Relaxed structures: Fm-3m Li3Sb(110) on Fm-3m CrN(100)

3 cells of Li3Sb(110) on 5 of CrN(100), with [001] along [01-3]; the film is strained by −0.1% and −4.7% in the plane and −0.6% along its normal. The learned potential PET-MAD placed the film on the substrate, for up to three pairs of terminations. DFT then relaxed up to 6 Å on each side of the interface, with the rest of the substrate held and the rest of the film rigid, and the same atoms of each slab alone.

The strained slab of Fm-3m Li3Sb(110) alone (90 Li and 30 Sb atoms), relaxed in r2SCAN+rVV10:
120
Lattice="2.9853 5.7655 0 -11.9412 5.7655 0 0 0 34.56" pbc="T T F"
Li -2.602 2.574 6.946
Li -6.578 4.493 6.946
Li -1.317 5.123 6.924
Li -5.299 7.048 6.927
Li -9.28 8.967 6.92
Sb 0.031 2.887 7.028
Sb -3.946 4.815 7.03
Li -10.559 6.414 6.952
Sb -7.928 6.732 7.03
Li 1.525 5.772 7.331
Li -2.459 7.679 7.336
Li -6.438 9.612 7.335
Sb -0.466 6.731 9.208
Sb -4.446 8.654 9.21
Sb -8.429 10.572 9.208
Li -0.681 1.502 9.32
Li -4.661 3.426 9.317
Li -1.95 3.854 9.264
Li 0.746 4.273 9.317
Li -8.643 5.349 9.32
Li -5.933 5.772 9.265
Li -3.234 6.194 9.322
Li -9.906 7.705 9.263
Li -7.211 8.114 9.32
Li -2.706 2.408 11.569
Sb 0.03 2.889 11.569
Li -6.687 4.33 11.569
Sb -3.95 4.811 11.569
Li -1.213 5.291 11.569
Li 1.523 5.771 11.569
Li -10.667 6.252 11.569
Sb -7.93 6.732 11.569
Li -5.194 7.213 11.569
Li -2.457 7.693 11.569
Li -9.174 9.135 11.569
Li -6.438 9.615 11.569
Li -0.716 1.447 13.862
Li -4.696 3.369 13.862
Li -1.96 3.85 13.862
Li 0.777 4.33 13.862
Li -8.677 5.291 13.862
Li -5.94 5.771 13.862
Li -3.204 6.252 13.862
Sb -0.467 6.732 13.862
Li -9.921 7.693 13.862
Li -7.184 8.174 13.862
Sb -4.448 8.654 13.862
Sb -8.428 10.576 13.862
Li -2.706 2.408 16.154
Sb 0.03 2.889 16.154
Li -6.687 4.33 16.154
Sb -3.95 4.811 16.154
Li -1.213 5.291 16.154
Li 1.523 5.771 16.154
Li -10.667 6.252 16.154
Sb -7.93 6.732 16.154
Li -5.194 7.213 16.154
Li -2.457 7.693 16.154
Li -9.174 9.135 16.154
Li -6.438 9.615 16.154
Li -0.716 1.447 18.447
Li -4.696 3.369 18.447
Li -1.96 3.85 18.447
Li 0.777 4.33 18.447
Li -8.677 5.291 18.447
Li -5.94 5.771 18.447
Li -3.204 6.252 18.447
Sb -0.467 6.732 18.447
Li -9.921 7.693 18.447
Li -7.184 8.174 18.447
Sb -4.448 8.654 18.447
Sb -8.428 10.576 18.447
Li -2.706 2.408 20.739
Sb 0.03 2.889 20.739
Li -6.687 4.33 20.739
Sb -3.95 4.811 20.739
Li -1.213 5.291 20.739
Li 1.523 5.771 20.739
Li -10.667 6.252 20.739
Sb -7.93 6.732 20.739
Li -5.194 7.213 20.739
Li -2.457 7.693 20.739
Li -9.174 9.135 20.739
Li -6.438 9.615 20.739
Li -0.716 1.447 23.031
Li -4.696 3.369 23.031
Li -1.96 3.85 23.031
Li 0.777 4.33 23.031
Li -8.677 5.291 23.031
Li -5.94 5.771 23.031
Li -3.204 6.252 23.031
Sb -0.467 6.732 23.031
Li -9.921 7.693 23.031
Li -7.184 8.174 23.031
Sb -4.448 8.654 23.031
Sb -8.428 10.576 23.031
Li -2.736 2.357 25.285
Li -6.717 4.279 25.285
Li -1.185 5.345 25.286
Li 1.52 5.773 25.319
Li -10.697 6.2 25.285
Li -5.166 7.267 25.286
Li -2.461 7.695 25.319
Li -9.146 9.189 25.286
Li -6.441 9.617 25.319
Sb 0.029 2.891 25.392
Sb -3.951 4.812 25.392
Sb -7.932 6.734 25.392
Li -1.962 3.847 27.298
Li -5.942 5.769 27.298
Li -9.923 7.69 27.298
Li -0.823 1.282 27.64
Li -4.803 3.203 27.64
Li 0.882 4.499 27.627
Li -8.784 5.125 27.64
Li -3.098 6.42 27.627
Sb -0.468 6.736 27.572
Li -7.078 8.342 27.627
Sb -4.448 8.658 27.572
Sb -8.429 10.579 27.572
